Relaxed structures from a DFT study of a free-standing (101) film of 6 cation layers cut from tetragonal (P42/nmc) ZrO2; indexed on a 3.6 × 3.6 × 5.2 Å cell, 1×2 cell, bare

They can include metastable forms, forms that only their symmetry keeps from distorting, and reference structures, such as a clean host or a free molecule. Many lattices were held, and may come from another functional. Learned potentials proposed many of the starting structures, and made any amorphous part.

A film (96 O and 48 Zr atoms), relaxed in r2SCAN+rVV10:
144
Lattice="7.1895 0 0 7.1895 12.6494 0 0 0 30.6" pbc="T T F"
O 3.349 0.173 7.017
O 6.944 0.173 7.017
O 3.838 6.498 7.016
O 7.433 6.499 7.016
O 5.526 3.696 7.296
O 9.121 3.696 7.296
O 8.852 10.02 7.297
O 12.446 10.02 7.297
Zr 3.741 4.665 7.9
Zr 7.335 4.666 7.9
Zr 7.043 10.989 7.901
Zr 10.638 10.99 7.901
Zr 1.993 1.437 8.012
Zr 5.588 1.437 8.012
Zr 5.195 7.762 8.011
Zr 8.79 7.762 8.011
O 3.721 2.268 8.584
O 7.315 2.268 8.585
O 7.062 8.593 8.585
O 10.657 8.593 8.585
O 5.52 5.879 8.835
O 9.115 5.879 8.835
O 8.857 12.203 8.835
O 12.451 12.203 8.835
O 3.703 4.439 9.974
O 7.298 4.439 9.975
O 7.08 10.764 9.975
O 10.675 10.764 9.975
O 1.899 1.677 10.261
O 5.494 1.677 10.261
O 5.289 8.001 10.262
O 8.884 8.001 10.262
Zr 3.698 2.564 10.854
Zr 7.292 2.564 10.854
Zr 5.357 5.702 10.887
Zr 8.951 5.702 10.887
Zr 7.085 8.888 10.855
Zr 10.68 8.888 10.855
Zr 9.021 12.026 10.888
Zr 12.615 12.026 10.888
O 3.628 0.239 11.475
O 7.222 0.239 11.475
O 7.155 6.564 11.475
O 10.749 6.564 11.475
O 5.465 3.812 11.748
O 9.06 3.812 11.748
O 8.912 10.137 11.749
O 12.507 10.137 11.749
O 3.67 2.372 12.935
O 7.265 2.372 12.935
O 7.113 8.697 12.936
O 10.708 8.697 12.936
O 5.363 5.951 13.237
O 8.957 5.951 13.237
O 9.015 12.276 13.237
O 12.61 12.276 13.237
Zr 3.621 0.497 13.815
Zr 7.215 0.497 13.815
Zr 5.388 3.647 13.831
Zr 8.983 3.647 13.831
Zr 7.162 6.821 13.816
Zr 10.756 6.821 13.816
Zr 8.989 9.972 13.831
Zr 12.584 9.972 13.831
O 3.595 4.504 14.417
O 7.189 4.504 14.417
O 7.188 10.828 14.417
O 10.782 10.828 14.417
O 1.861 1.77 14.708
O 5.456 1.77 14.708
O 5.327 8.094 14.709
O 8.922 8.094 14.709
O 3.659 0.319 15.889
O 7.254 0.319 15.889
O 7.124 6.643 15.89
O 10.719 6.644 15.89
O 5.39 3.91 16.18
O 8.985 3.91 16.18
O 8.987 10.235 16.18
O 12.582 10.235 16.18
Zr 1.823 1.592 16.782
Zr 5.418 1.592 16.782
Zr 3.597 4.766 16.767
Zr 7.191 4.766 16.767
Zr 5.365 7.916 16.783
Zr 8.96 7.917 16.783
Zr 7.186 11.091 16.766
Zr 10.781 11.091 16.766
O 3.622 2.462 17.36
O 7.217 2.462 17.36
O 7.16 8.787 17.361
O 10.755 8.787 17.361
O 5.315 6.042 17.663
O 8.91 6.042 17.663
O 9.062 12.366 17.663
O 12.657 12.367 17.663
O 3.52 4.602 18.849
O 7.115 4.602 18.849
O 7.263 10.927 18.849
O 10.857 10.927 18.849
O 1.831 1.851 19.123
O 5.426 1.852 19.123
O 5.357 8.176 19.124
O 8.952 8.176 19.124
Zr 3.629 2.714 19.711
Zr 7.224 2.713 19.711
Zr 5.286 5.851 19.745
Zr 8.88 5.851 19.744
Zr 7.153 9.039 19.71
Zr 10.748 9.039 19.711
Zr 9.091 12.176 19.744
Zr 12.686 12.176 19.744
O 3.698 0.413 20.337
O 7.292 0.413 20.337
O 7.085 6.738 20.337
O 10.679 6.737 20.338
O 5.281 3.977 20.625
O 8.877 3.976 20.624
O 9.096 10.301 20.624
O 12.689 10.301 20.623
O 3.465 2.536 21.764
O 7.06 2.536 21.763
O 7.318 8.861 21.763
O 10.913 8.86 21.764
O 5.264 6.148 22.015
O 8.857 6.145 22.014
O 9.114 12.472 22.014
O 12.709 12.471 22.014
Zr 3.792 0.653 22.588
Zr 7.386 0.653 22.588
Zr 6.991 6.979 22.588
Zr 10.585 6.976 22.587
Zr 8.839 3.75 22.699
Zr 5.245 3.75 22.699
Zr 9.132 10.075 22.698
Zr 12.727 10.076 22.698
O 3.458 4.719 23.302
O 7.053 4.718 23.303
O 7.325 11.045 23.302
O 10.919 11.044 23.302
O 1.551 1.917 23.583
O 5.146 1.918 23.583
O 5.639 8.245 23.584
O 9.23 8.242 23.581

A film (96 O and 48 Zr atoms), relaxed in r2SCAN+rVV10:
144
Lattice="7.1895 0 0 7.1895 12.6494 0 0 0 30.6" pbc="T T F"
O 0.229 0.187 7.015
O 3.823 0.187 7.015
O 6.956 6.51 7.016
O 10.55 6.51 7.016
O 5.263 3.706 7.292
O 8.858 3.706 7.292
O 9.112 10.032 7.291
O 12.707 10.032 7.291
Zr 3.456 4.675 7.896
Zr 7.051 4.675 7.896
Zr 7.325 11 7.895
Zr 10.92 11 7.895
Zr 1.604 1.445 8.006
Zr 5.198 1.445 8.006
Zr 5.582 7.769 8.007
Zr 9.177 7.769 8.007
O 3.471 2.279 8.581
O 7.066 2.279 8.581
O 7.31 8.604 8.58
O 10.904 8.604 8.58
O 5.273 5.887 8.83
O 8.868 5.887 8.83
O 9.101 12.211 8.83
O 12.696 12.211 8.83
O 3.501 4.45 9.972
O 7.096 4.45 9.971
O 7.279 10.775 9.97
O 10.874 10.775 9.97
O 1.699 1.686 10.256
O 5.293 1.686 10.256
O 5.487 8.011 10.256
O 9.082 8.011 10.256
Zr 3.494 2.573 10.849
Zr 7.089 2.574 10.849
Zr 7.287 8.899 10.848
Zr 10.882 8.899 10.848
Zr 5.427 5.71 10.884
Zr 9.022 5.71 10.884
Zr 8.948 12.035 10.883
Zr 12.543 12.035 10.883
O 3.557 0.249 11.47
O 7.152 0.249 11.47
O 7.224 6.574 11.47
O 10.818 6.574 11.47
O 5.342 3.821 11.744
O 8.936 3.821 11.745
O 9.033 10.146 11.744
O 12.628 10.146 11.744
O 3.554 2.383 12.931
O 7.149 2.383 12.931
O 7.227 8.709 12.93
O 10.821 8.709 12.93
O 5.417 5.962 13.232
O 9.012 5.962 13.232
O 8.959 12.286 13.232
O 12.554 12.286 13.232
Zr 3.567 0.508 13.811
Zr 7.161 0.507 13.81
Zr 5.407 3.656 13.827
Zr 9.001 3.657 13.828
Zr 7.215 6.833 13.81
Zr 10.81 6.833 13.81
Zr 8.97 9.981 13.826
Zr 12.564 9.982 13.827
O 3.607 4.514 14.413
O 7.201 4.514 14.413
O 7.175 10.838 14.413
O 10.769 10.838 14.413
O 1.788 1.779 14.704
O 5.381 1.778 14.704
O 5.398 8.104 14.703
O 8.994 8.104 14.704
O 3.602 0.33 15.886
O 7.197 0.33 15.884
O 7.179 6.656 15.884
O 10.774 6.655 15.885
O 5.404 3.92 16.176
O 8.998 3.922 16.175
O 8.973 10.244 16.176
O 12.569 10.246 16.176
Zr 1.823 1.6 16.778
Zr 5.416 1.602 16.779
Zr 3.609 4.777 16.762
Zr 7.203 4.779 16.761
Zr 5.365 7.926 16.778
Zr 8.962 7.927 16.779
Zr 7.175 11.103 16.762
Zr 10.769 11.101 16.763
O 3.618 2.473 17.356
O 7.215 2.471 17.358
O 7.162 8.796 17.359
O 10.759 8.798 17.357
O 5.353 6.051 17.658
O 8.946 6.051 17.659
O 9.023 12.375 17.659
O 12.621 12.376 17.659
O 3.548 4.613 18.844
O 7.138 4.613 18.846
O 7.24 10.937 18.846
O 10.83 10.938 18.844
O 1.835 1.857 19.12
O 5.425 1.864 19.12
O 5.354 8.182 19.121
O 8.952 8.189 19.121
Zr 3.629 2.727 19.711
Zr 7.227 2.723 19.702
Zr 5.292 5.863 19.742
Zr 8.885 5.86 19.74
Zr 7.151 9.047 19.703
Zr 10.749 9.052 19.711
Zr 9.086 12.188 19.743
Zr 12.682 12.184 19.74
O 3.694 0.421 20.337
O 7.284 0.425 20.332
O 7.093 6.749 20.333
O 10.683 6.745 20.337
O 5.294 3.988 20.624
O 8.899 3.982 20.614
O 9.084 10.312 20.624
O 12.669 10.307 20.614
O 3.474 2.543 21.766
O 7.076 2.551 21.755
O 7.303 8.876 21.756
O 10.906 8.868 21.766
O 8.861 6.145 22.01
O 5.271 6.164 22.012
O 9.106 12.489 22.012
O 12.707 12.47 22.009
Zr 3.792 0.656 22.581
Zr 7.378 0.672 22.588
Zr 7 6.996 22.588
Zr 10.587 6.981 22.581
Zr 5.257 3.759 22.696
Zr 8.847 3.759 22.693
Zr 9.121 10.084 22.697
Zr 12.721 10.084 22.693
O 3.469 4.729 23.298
O 7.058 4.726 23.301
O 7.32 11.051 23.301
O 10.909 11.054 23.298
O 1.55 1.932 23.585
O 5.174 1.915 23.567
O 9.206 8.241 23.568
O 5.639 8.257 23.585
